Relaxed crystal structures

YBi(AsO4)2 (I-4m2), relaxed in r2SCAN:
{"group": "I-4m2", "cell": {"a": 7.176, "c": 6.371}, "sites": [["Y", "2a", 0, 0, 0], ["Bi", "2c", 0, 0.5, 0.25], ["As", "2b", 0, 0, 0.5], ["As", "2d", 0, 0.5, 0.75], ["O", "8i", 0.1764, 0, 0.676], ["O", "8i", 0.3171, 0, 0.0825]]}

Y4Zr3O12 (P1), relaxed in r2SCAN:
{"group": "P1", "cell": {"a": 6.394, "b": 6.373, "c": 6.392, "alpha": 99.26, "beta": 98.86, "gamma": 99.69}, "sites": [["Zr", "1a", 0, 0, 0], ["Zr", "1a", 0.307, 0.138, 0.6069], ["Zr", "1a", 0.136, 0.6101, 0.3024], ["Y", "1a", 0.6066, 0.2979, 0.1373], ["Y", "1a", 0.6861, 0.8559, 0.3931], ["Y", "1a", 0.8592, 0.389, 0.6924], ["Y", "1a", 0.3877, 0.6906, 0.8619], ["O", "1a", 0.3108, 0.0694, 0.9211], ["O", "1a", 0.0903, 0.9426, 0.3189], ["O", "1a", 0.961, 0.3166, 0.0913], ["O", "1a", 0.6861, 0.9241, 0.0562], ["O", "1a", 0.9229, 0.0512, 0.6866], ["O", "1a", 0.0527, 0.6793, 0.9417], ["O", "1a", 0.1799, 0.412, 0.5596], ["O", "1a", 0.4143, 0.5748, 0.1866], ["O", "1a", 0.5611, 0.1743, 0.4354], ["O", "1a", 0.8349, 0.5703, 0.4111], ["O", "1a", 0.5575, 0.4039, 0.8163], ["O", "1a", 0.3895, 0.8187, 0.5612]]}

Y2BeO4 (Pnma), relaxed in PBEsol:
{"group": "Pnma", "cell": {"a": 10.348, "b": 3.516, "c": 9.841}, "sites": [["Y", "4c", 0.0904, 0.25, 0.1774], ["Y", "4c", 0.1158, 0.25, 0.5901], ["Be", "4c", 0.1959, 0.25, 0.8744], ["O", "4c", 0.0153, 0.25, 0.386], ["O", "4c", 0.0467, 0.25, 0.8494], ["O", "4c", 0.2508, 0.25, 0.019], ["O", "4c", 0.2802, 0.25, 0.7441]]}

TlY5Te5 (C2/m), relaxed in r2SCAN:
{"group": "C2/m", "cell": {"a": 13.886, "b": 6.18, "c": 8.722, "beta": 108.46}, "sites": [["Tl", "2a", 0, 0, 0], ["Y", "2b", 0, 0.5, 0], ["Y", "4i", 0.159, 0, 0.8323], ["Y", "4i", 0.1607, 0, 0.3278], ["Te", "2c", 0, 0, 0.5], ["Te", "4i", 0.328, 0, 0.6648], ["Te", "4i", 0.3317, 0, 0.1663]]}

TlY5Te5 (Cm), relaxed in r2SCAN:
{"group": "Cm", "cell": {"a": 22.705, "b": 4.316, "c": 7.601, "beta": 108.3}, "sites": [["Tl", "2a", 0.75, 0, 0.75], ["Y", "2a", 0.1673, 0, 0.5047], ["Y", "2a", 0.3338, 0, -0.0154], ["Y", "2a", 0.5007, 0, 0.4911], ["Y", "2a", 0.6657, 0, -0.0111], ["Y", "2a", 0.8348, 0, 0.512], ["Te", "2a", 0.5855, 0, 0.2506], ["Te", "2a", 0.9168, 0, 0.245], ["Te", "2a", 0.0791, 0, 0.7504], ["Te", "2a", 0.2505, 0, 0.2451], ["Te", "2a", 0.4195, 0, 0.7422]]}
